Relaxed surfaces of FeAlTeO6 (P-31c)

Miller indices refer to the conventional cell with roughly a = 5.0 Å, c = 8.9 Å. A slab's termination, or an adsorbate's site, needn't be the most stable one. Unless it was free, the lattice is the bulk crystal's, which may come from another functional.

A (0001) slab (8 Al, 8 Fe, 48 O and 8 Te atoms), relaxed in r2SCAN+U:
72
Lattice="4.9258 0 0 0 8.5317 0 0 0 31.8029" pbc="T T F"
O 3.963 1.585 8.191
O 1.529 2.631 8.244
O 4.234 4.344 8.246
O 4.05 6.961 8.206
O 1.853 8.528 8.219
O 1.521 5.825 8.258
Fe 0.015 0.046 8.615
Te 4.917 2.954 9.197
Al 0.017 5.647 9.243
Al 2.443 1.485 9.266
Te 2.463 7.008 9.265
O 0.754 1.329 10.228
O 3.336 8.525 10.208
O 3.31 2.782 10.334
O 0.78 7.185 10.266
O 0.788 4.285 10.379
O 3.351 5.737 10.376
Fe 2.473 4.235 11.451
Fe 0.001 0.021 11.626
O 4.076 1.495 12.686
O 1.584 2.758 12.658
O 4.176 4.248 12.68
O 1.612 5.781 12.657
O 4.052 7.066 12.684
O 1.738 8.52 12.665
Te 2.457 1.429 13.727
Al 0.002 2.851 13.702
Te 0.006 5.682 13.694
Al 2.461 7.103 13.712
O 0.833 1.485 14.743
O 3.332 2.798 14.744
O 0.766 4.25 14.733
O 3.311 5.755 14.737
O 0.865 7.059 14.737
O 3.208 8.517 14.747
Fe 2.466 4.281 15.894
Fe 4.922 8.516 15.909
O 1.697 0.015 17.07
O 4.057 1.468 17.059
O 1.63 2.781 17.06
O 4.181 4.28 17.056
O 1.598 5.739 17.066
O 4.077 7.042 17.066
Al 2.461 1.414 18.101
Te 0.006 2.837 18.076
Al 0.002 5.694 18.091
Te 2.457 7.115 18.109
O 3.212 0.018 19.123
O 0.879 1.508 19.145
O 3.313 2.77 19.117
O 0.725 4.278 19.138
O 3.336 5.731 19.119
O 0.851 7.017 19.146
Fe 2.462 4.245 20.177
Fe 4.916 0.031 20.352
O 4.038 7.06 21.427
O 1.675 8.512 21.424
O 4.078 1.484 21.469
O 1.683 5.613 21.537
O 1.708 2.937 21.575
O 4.053 4.273 21.595
Al 0.019 2.781 22.536
Te 4.925 5.789 22.538
Te 2.472 1.312 22.606
Al 2.446 7.151 22.56
Fe 2.447 4.22 23.188
O 0.942 6.973 23.545
O 0.934 1.635 23.559
O 3.426 2.681 23.612
O 0.61 4.27 23.584
O 3.339 5.836 23.597
O 3.155 8.453 23.557

A (0001) slab (4 Al, 4 Fe, 24 O and 4 Te atoms, net moment 0.8 μB), relaxed in r2SCAN+U with the first 18 atoms held:
36
Lattice="4.9258 0 0 -2.4629 4.2658 0 0 0 30.6426" pbc="T T F"
Fe 0 0 11.516
O -0.843 1.49 12.676
O 1.594 2.791 12.676
O -0.751 4.251 12.676
Te 2.463 1.422 13.709
Al 0 2.844 13.709
O 0.843 1.49 14.741
O -1.594 2.791 14.741
O 0.751 4.251 14.741
Fe 0 0 15.901
O 1.712 0.015 17.062
O 4.057 1.475 17.062
O 1.62 2.776 17.062
Al 2.463 1.422 18.094
Te 0 2.844 18.094
O 3.214 0.015 19.127
O 0.869 1.475 19.127
O 3.306 2.776 19.127
Fe 0 0 7.651
O 1.877 0.011 8.07
O 3.978 1.62 8.07
O 1.534 2.635 8.07
Al 2.463 1.422 9.205
Te 0 2.844 9.243
O 3.248 0.028 10.179
O 0.863 1.439 10.179
O 3.278 2.799 10.179
Fe 0 0 20.34
O -0.832 1.451 21.454
O 1.623 2.82 21.454
O -0.79 4.261 21.454
Te 2.463 1.422 22.539
Al 0 2.844 22.486
O 0.873 1.59 23.548
O -1.522 2.715 23.548
O 0.649 4.227 23.548

A (10-12) slab (8 Al, 8 Fe, 48 O and 8 Te atoms), relaxed in r2SCAN+U:
72
Lattice="4.9258 0 0 0 12.2363 0 0 0 25.817" pbc="T T F"
O 1.543 5.829 7.127
O 3.928 11.953 7.148
O 3.417 2.325 7.516
O 0.854 8.439 7.496
Al 2.649 0.782 7.908
O 4.088 5.073 7.926
Te 0.143 6.759 7.912
O 1.638 11.05 7.949
O 3.333 7.422 8.347
O 0.949 1.23 8.352
Fe 4.794 3.073 8.368
Fe 2.363 9.279 8.461
Al 2.509 5.622 8.694
Te 0.026 11.76 8.688
O 1.729 3.954 9.083
O 4.154 10.035 9.126
O 3.379 0.366 9.552
O 0.935 6.478 9.589
O 4.083 2.932 10.227
O 1.568 9.043 10.215
O 3.253 5.462 10.479
O 0.78 11.549 10.481
Te 2.453 3.738 10.839
Al 4.903 9.865 10.862
O 1.585 2.035 11.097
O 4.057 8.155 11.106
Fe 2.463 0.169 11.322
Fe 4.916 6.28 11.412
O 0.847 4.425 11.633
O 3.321 10.545 11.623
Al 0 2.737 11.883
Te 2.457 8.855 11.923
O 4.178 1.009 12.163
O 1.713 7.107 12.219
O 3.322 3.522 12.556
O 0.831 9.645 12.56
O 4.067 6.079 13.261
O 1.631 12.192 13.257
O 0.75 2.494 13.598
O 3.211 8.592 13.654
Te 0.006 0.747 13.894
Al 2.463 6.864 13.934
O 1.616 5.176 14.184
O 4.067 11.292 14.194
Fe 2.473 3.321 14.405
Fe 0 9.432 14.495
O 3.332 1.446 14.711
O 0.878 7.567 14.72
Te 0.01 5.863 14.978
Al 2.485 11.972 14.955
O 4.135 4.139 15.338
O 1.683 10.289 15.336
O 0.894 0.558 15.602
O 3.305 6.669 15.59
O 1.528 3.123 16.228
O 4.01 9.235 16.265
O 0.733 5.648 16.734
O 3.235 11.803 16.691
Al 4.879 3.979 17.123
Te 2.436 10.078 17.129
Fe 0.1 0.322 17.356
Fe 2.594 6.528 17.449
O 4.056 2.179 17.47
O 1.514 8.372 17.465
Te 2.32 2.842 17.905
O 3.3 4.528 17.891
Al 4.74 8.819 17.909
O 0.825 10.788 17.868
O 1.609 1.162 18.321
O 3.972 7.276 18.301
O 0.92 3.772 18.69
O 3.461 9.885 18.669

A (10-10) slab (6 Al, 6 Fe, 36 O and 6 Te atoms), relaxed in r2SCAN+U:
54
Lattice="4.9258 0 0 0 8.7715 0 0 0 28.4794" pbc="T T F"
O 3.925 1.308 7.17
O 1.001 3.077 7.169
Al 2.463 2.192 7.494
O 1.579 1.023 8.54
Te 0 2.193 8.527
O 3.347 3.362 8.54
O 4.137 1.185 9.981
O 0.789 3.2 9.981
O 4.058 5.521 9.954
O 0.868 7.636 9.954
Fe 2.327 0.048 10.176
Fe 2.599 4.338 10.175
Te 0 6.579 11.247
Al 0 2.193 11.403
O 1.616 5.519 11.408
O 3.31 7.638 11.408
O 1.569 1.186 11.535
O 3.357 3.199 11.535
O 4.067 5.569 12.71
Al 2.463 6.578 12.739
O 0.859 7.589 12.711
O 4.074 1.16 12.776
O 0.851 3.225 12.776
Te 2.463 2.193 12.912
Fe 0 0 14.24
Fe 0 4.386 14.24
O 1.715 5.535 14.166
O 3.211 7.622 14.166
O 1.715 1.149 14.313
O 3.211 3.236 14.313
Te 2.463 6.579 15.567
Al 2.463 2.193 15.741
O 4.074 5.546 15.703
O 0.852 7.611 15.703
O 4.067 1.183 15.769
O 0.859 3.203 15.769
O 1.569 5.572 16.944
O 3.357 7.585 16.944
O 1.616 1.134 17.071
O 3.31 3.252 17.071
Al 0 6.579 17.077
Te 0 2.193 17.232
Fe 2.327 4.433 18.304
Fe 2.598 8.724 18.304
O 4.058 1.135 18.525
O 0.868 3.25 18.525
O 4.137 5.572 18.498
O 0.789 7.586 18.498
O 1.579 5.41 19.94
O 3.347 7.748 19.94
Te 0 6.579 19.953
Al 2.463 6.579 20.985
O 3.925 5.695 21.31
O 1.001 7.463 21.31

A (10-13) slab (10 Al, 10 Fe, 60 O and 10 Te atoms), relaxed in r2SCAN+U with the first 34 atoms held:
90
Lattice="4.9258 0 0 2.4629 15.515 0 0 0 26.3456" pbc="T T F"
O 4.175 9.121 11.128
Te 4.926 10.89 11.167
O 5.795 12.603 11.245
Fe 4.926 14.476 11.368
O 1.594 0.833 11.492
Te 2.463 2.546 11.569
O 3.214 4.316 11.608
O 1.594 7.917 11.953
O 3.306 11.53 11.98
O 6.638 15.144 12.317
Al 4.926 1.373 12.373
O 0.843 3.074 12.459
Fe 4.926 4.959 12.574
O 4.083 6.844 12.689
Al 4.926 8.545 12.775
O 5.677 10.289 12.832
O 3.332 2.001 13.195
O 4.083 13.903 13.168
O 1.712 5.602 13.54
Te 2.463 7.372 13.579
O 3.332 9.085 13.657
Fe 2.463 10.957 13.78
O 6.52 12.83 13.903
O 0.751 0.797 14.02
Te 2.463 14.543 13.981
O 4.057 4.399 14.365
O 5.768 8.012 14.392
O 4.175 11.626 14.729
Al 4.926 13.37 14.785
O 5.768 15.07 14.871
Fe 2.463 1.44 14.986
O 1.62 3.325 15.101
Al 2.463 5.026 15.187
O 3.214 6.77 15.243
O 5.221 10.242 7.224
O 6.369 14.835 7.165
O 4.358 7.004 7.436
O 3.968 13.464 7.583
Al 4.804 8.7 7.861
Fe 4.99 11.895 7.927
O 3.552 1.908 8.024
Al 2.814 0.353 8.168
O 1.515 5.326 8.367
O 1.08 0.456 8.523
O 3.157 8.998 8.463
Te 2.577 14.299 8.547
O 6.661 12.537 8.699
Fe 4.811 2.612 9.046
O 3.984 4.434 8.991
Te 4.923 6.126 9.047
O 5.734 7.927 9.247
O 4.01 11.336 9.556
O 5.924 14.989 9.638
O 1.716 3.109 9.904
Al 2.407 4.915 9.903
O 3.294 6.615 9.998
Fe 2.466 8.437 10.175
O 6.513 10.384 10.259
Al 2.454 12.068 10.35
O 3.309 13.768 10.299
O 4.085 1.897 10.801
O 5.729 5.524 10.798
O 6.568 10.379 15.587
O 3.347 14.025 15.625
O 4.113 2.081 16.048
Te 4.921 3.846 15.952
O 0.899 5.513 16.137
Fe 4.899 7.488 16.176
O 4.025 9.334 16.42
Te 4.962 11.021 16.426
O 5.694 12.857 16.439
O 1.475 0.929 16.754
O 3.304 4.494 16.779
O 1.661 8.014 17.182
Fe 2.531 13.363 17.242
Al 2.432 9.859 17.342
O 3.326 11.597 17.351
Al 4.803 1.552 17.743
O 0.614 3.295 17.724
O 6.443 15.293 17.783
O 4.2 6.866 17.912
O 5.856 10.636 18.004
Te 2.242 0.284 18.331
Fe 2.382 3.819 18.322
O 3.994 14.087 18.411
O 3.239 2.025 18.63
Te 2.607 7.335 18.704
O 3.031 9.163 18.996
O 2.17 5.385 19.195
O 0.864 1.098 19.275
